Relaxed structures: Fm-3m CoSi2(111) on P63/mmc Nb2AlC(0001)

9 cells of CoSi2(111) on 13 of Nb2AlC(0001), with [01-1] along [7-5-20]; the film is strained by −0.8% and −0.8% in the plane and +0.8% along its normal. The learned potential PET-MAD placed the film on the substrate, for up to three pairs of terminations. DFT then relaxed up to 6 Å on each side of the interface, with the rest of the substrate held and the rest of the film rigid, and the same atoms of each slab alone.

The interface (26 Al, 26 C, 36 Co, 52 Nb and 72 Si atoms), relaxed in r2SCAN+rVV10:
212
Lattice="-3.0966 10.7269 0 -7.7415 -8.0452 0 0 0 38.4" pbc="T T F"
Al -7.737 -6.26 7.089
Al -6.189 -3.578 7.089
Al -7.737 -0.896 7.089
Al -4.64 -0.896 7.089
Al -1.544 -0.896 7.089
Al -9.285 1.786 7.089
Al -6.189 1.786 7.089
Al -3.092 1.786 7.089
Al -7.737 4.467 7.089
Al -4.64 4.467 7.089
Al -1.544 4.467 7.089
Al -6.189 7.149 7.089
Al -3.092 7.149 7.089
Nb -7.743 -4.472 9.304
Nb -4.646 -4.472 9.304
Nb -9.291 -1.79 9.304
Nb -6.194 -1.79 9.304
Nb -3.098 -1.79 9.304
Nb -7.743 0.892 9.304
Nb -4.646 0.892 9.304
Nb -1.549 0.892 9.304
Nb -9.291 3.574 9.304
Nb -6.194 3.574 9.304
Nb -3.098 3.574 9.304
Nb -4.646 6.255 9.304
Nb -3.098 8.937 9.304
C -6.194 -5.363 10.541
C -7.742 -2.681 10.541
C -4.646 -2.682 10.541
C -9.291 0 10.541
C -6.194 0 10.541
C -3.097 0 10.541
C -0.001 0 10.541
C -7.742 2.682 10.541
C -4.646 2.682 10.541
C -1.549 2.682 10.541
C -6.194 5.364 10.541
C -3.097 5.364 10.541
C -4.646 8.045 10.541
Nb -7.741 -6.257 11.794
Nb -6.193 -3.576 11.794
Nb -7.741 -0.894 11.794
Nb -4.645 -0.894 11.794
Nb -1.548 -0.894 11.794
Nb -9.29 1.788 11.794
Nb -6.193 1.788 11.794
Nb -3.097 1.788 11.794
Nb -7.742 4.47 11.794
Nb -4.645 4.47 11.794
Nb -1.548 4.47 11.794
Nb -6.193 7.151 11.794
Nb -3.097 7.151 11.794
Al -7.741 -4.47 14.024
Al -4.645 -4.47 14.024
Al -9.29 -1.788 14.024
Al -6.193 -1.788 14.024
Al -3.097 -1.788 14.024
Al -7.741 0.894 14.024
Al -4.645 0.894 14.024
Al -1.548 0.894 14.024
Al -9.29 3.576 14.024
Al -6.193 3.576 14.024
Al -3.097 3.576 14.024
Al -4.645 6.257 14.024
Al -3.097 8.939 14.024
Nb -4.67 -0.886 16.23
Nb -7.731 4.445 16.234
Nb -6.194 7.154 16.171
Nb -3.08 7.173 16.229
Nb -7.774 -6.256 16.339
Nb -6.238 -3.621 16.257
Nb -7.751 -0.909 16.265
Nb -1.573 -0.829 16.253
Nb -9.298 1.803 16.262
Nb -6.175 1.786 16.264
Nb -3.079 1.82 16.339
Nb -1.533 4.442 16.338
Nb -4.579 4.457 16.258
C -4.688 -2.743 17.401
C -6.12 5.352 17.402
C -4.673 8.115 17.399
C -6.191 -5.409 17.536
C -9.296 0.044 17.483
C -6.227 -0.027 17.48
C -3.133 0.018 17.538
C -7.701 2.664 17.483
C -3.065 5.389 17.539
C -7.753 -2.723 17.57
C -0.026 0.028 17.567
C -4.607 2.69 17.573
C -1.549 2.682 17.69
Nb -4.567 -4.534 18.599
Nb -3.185 -1.833 18.602
Nb -4.636 6.356 18.602
Nb -6.185 -1.862 18.715
Nb -4.699 0.857 18.749
Nb -6.133 3.612 18.721
Nb -3.155 8.969 18.707
Nb -9.291 -1.73 18.753
Nb -7.739 0.892 18.784
Nb -9.235 3.542 18.757
Nb -1.614 0.876 18.947
Nb -7.693 -4.521 18.956
Nb -3.078 3.647 18.959
Si -5.309 -3.921 20.828
Si -2.292 -1.487 20.83
Si -6.287 -0.448 20.819
Si -9.643 0.299 20.823
Si -7.305 2.828 20.825
Si -4.777 5.409 20.836
Si -7.651 -6.754 20.87
Si -8.907 -3.252 20.868
Si -3.575 1.953 20.867
Co -6.194 7.146 21.19
Co -4.043 -0.146 21.278
Co -8.697 4.622 21.275
Co -2.742 6.247 21.297
Co -6.858 -2.587 21.444
Co -1.548 2.679 21.359
Co -5.167 3.402 21.446
Co -3.458 9.919 21.444
Co -7.746 0.893 21.743
Si -7.234 -4.711 22.279
Si -4.669 -2.092 22.266
Si -8.379 -1.188 22.328
Si -2.018 0.575 22.277
Si -5.624 1.383 22.327
Si -9.226 2.485 22.329
Si -3.139 4.133 22.282
Si -6.69 5.044 22.265
Si -4.12 7.772 22.266
Si -4.096 -0.038 23.735
Si -8.754 4.525 23.734
Si -2.63 6.248 23.739
Si -6.191 7.153 23.678
Si -6.747 -2.653 23.782
Si -1.548 2.685 23.751
Si -5.162 3.53 23.783
Si -3.569 9.86 23.781
Si -7.739 0.898 23.948
Co -7.225 -4.755 24.528
Co -4.645 -2.107 24.511
Co -2.058 0.599 24.526
Co -3.102 4.171 24.531
Co -6.683 5.078 24.509
Co -4.145 7.769 24.511
Co -8.322 -1.201 24.574
Co -5.627 1.444 24.571
Co -9.267 2.458 24.575
Si -7.753 -6.826 25.337
Si -5.15 -4.177 25.328
Si -8.786 -3.292 25.334
Si -2.589 -1.483 25.328
Si -6.202 -0.632 25.338
Si -9.834 0.339 25.339
Si -3.589 2.091 25.339
Si -7.175 2.993 25.34
Si -4.639 5.678 25.328
Si -7.223 -4.765 26.846
Si -4.642 -2.083 26.846
Si -8.255 -1.19 26.846
Si -2.062 0.598 26.846
Si -5.674 1.492 26.846
Si -9.287 2.386 26.846
Si -3.094 4.174 26.846
Si -6.707 5.068 26.846
Si -4.126 7.75 26.846
Co -7.74 -6.854 27.633
Co -5.159 -4.172 27.633
Co -8.772 -3.278 27.633
Co -2.579 -1.49 27.633
Co -6.192 -0.596 27.633
Co -9.804 0.298 27.633
Co -3.611 2.086 27.633
Co -7.224 2.98 27.633
Co -4.643 5.661 27.633
Si -6.706 -2.679 28.422
Si -4.126 0.003 28.422
Si -7.739 0.897 28.422
Si -1.545 2.684 28.422
Si -5.158 3.578 28.422
Si -8.771 4.472 28.422
Si -2.578 6.26 28.422
Si -6.19 7.154 28.422
Si -3.61 9.836 28.422
Si -7.736 -6.853 29.928
Si -5.155 -4.171 29.928
Si -8.768 -3.277 29.928
Si -2.575 -1.489 29.928
Si -6.187 -0.595 29.928
Si -9.8 0.298 29.928
Si -3.607 2.086 29.928
Si -7.22 2.98 29.928
Si -4.639 5.662 29.928
Co -6.703 -2.683 30.727
Co -4.122 -0.001 30.727
Co -7.735 0.893 30.727
Co -1.542 2.68 30.727
Co -5.154 3.574 30.727
Co -8.767 4.468 30.727
Co -2.574 6.256 30.727
Co -6.187 7.15 30.727
Co -3.606 9.832 30.727
Si -7.222 -4.768 31.357
Si -4.641 -2.086 31.357
Si -8.254 -1.192 31.357
Si -2.061 0.596 31.357
Si -5.673 1.49 31.357
Si -9.286 2.384 31.357
Si -3.093 4.171 31.357
Si -6.706 5.065 31.357
Si -4.125 7.747 31.357

The strained slab of Fm-3m CoSi2(111) alone (36 Co and 72 Si atoms), relaxed in r2SCAN+rVV10:
108
Lattice="-3.0966 10.7269 0 -7.7415 -8.0452 0 0 0 24" pbc="T T F"
Si -7.735 -6.837 6.723
Si -5.155 -4.155 6.723
Si -8.768 -3.261 6.723
Si -2.574 -1.473 6.723
Si -6.187 -0.579 6.723
Si -9.8 0.315 6.723
Si -3.607 2.103 6.723
Si -7.219 2.996 6.723
Si -4.639 5.678 6.723
Co -6.702 -2.659 7.394
Co -4.121 0.023 7.394
Co -7.734 0.916 7.394
Co -1.541 2.704 7.394
Co -5.153 3.598 7.394
Co -8.766 4.492 7.394
Co -2.573 6.28 7.394
Co -6.186 7.174 7.394
Co -3.605 9.856 7.394
Si -7.217 -4.743 8.166
Si -4.637 -2.061 8.166
Si -8.249 -1.167 8.166
Si -2.056 0.621 8.166
Si -5.669 1.515 8.166
Si -9.282 2.409 8.166
Si -3.088 4.196 8.166
Si -6.701 5.09 8.166
Si -4.121 7.772 8.166
Si -6.701 -2.656 9.683
Si -4.12 0.026 9.683
Si -7.733 0.92 9.683
Si -1.54 2.708 9.683
Si -5.153 3.602 9.683
Si -8.765 4.495 9.683
Si -2.572 6.283 9.683
Si -6.185 7.177 9.683
Si -3.604 9.859 9.683
Co -7.215 -4.735 10.468
Co -4.635 -2.053 10.468
Co -8.248 -1.159 10.468
Co -2.054 0.629 10.468
Co -5.667 1.523 10.468
Co -9.28 2.417 10.468
Co -3.087 4.204 10.468
Co -6.699 5.098 10.468
Co -4.119 7.78 10.468
Si -7.73 -6.815 11.225
Si -5.149 -4.133 11.225
Si -8.762 -3.24 11.225
Si -2.569 -1.452 11.225
Si -6.182 -0.558 11.225
Si -9.794 0.336 11.225
Si -3.601 2.124 11.225
Si -7.214 3.018 11.225
Si -4.633 5.7 11.225
Si -7.222 -4.765 12.754
Si -4.642 -2.084 12.754
Si -8.255 -1.19 12.754
Si -2.061 0.598 12.754
Si -5.674 1.492 12.754
Si -9.287 2.386 12.754
Si -3.094 4.174 12.754
Si -6.706 5.068 12.754
Si -4.126 7.749 12.754
Co -7.74 -6.854 13.541
Co -5.159 -4.172 13.541
Co -8.772 -3.278 13.541
Co -2.579 -1.49 13.541
Co -6.191 -0.596 13.541
Co -9.804 0.298 13.541
Co -3.611 2.085 13.541
Co -7.223 2.979 13.541
Co -4.643 5.661 13.541
Si -6.706 -2.679 14.33
Si -4.126 0.003 14.33
Si -7.738 0.896 14.33
Si -1.545 2.684 14.33
Si -5.158 3.578 14.33
Si -8.771 4.472 14.33
Si -2.577 6.26 14.33
Si -6.19 7.154 14.33
Si -3.61 9.836 14.33
Si -7.735 -6.853 15.836
Si -5.155 -4.171 15.836
Si -8.768 -3.277 15.836
Si -2.575 -1.49 15.836
Si -6.187 -0.596 15.836
Si -9.8 0.298 15.836
Si -3.607 2.086 15.836
Si -7.219 2.98 15.836
Si -4.639 5.662 15.836
Co -6.702 -2.683 16.636
Co -4.122 -0.001 16.636
Co -7.735 0.892 16.636
Co -1.541 2.68 16.636
Co -5.154 3.574 16.636
Co -8.767 4.468 16.636
Co -2.574 6.256 16.636
Co -6.186 7.15 16.636
Co -3.606 9.832 16.636
Si -7.221 -4.768 17.265
Si -4.641 -2.086 17.265
Si -8.254 -1.192 17.265
Si -2.061 0.596 17.265
Si -5.673 1.49 17.265
Si -9.286 2.383 17.265
Si -3.093 4.171 17.265
Si -6.705 5.065 17.265
Si -4.125 7.747 17.265
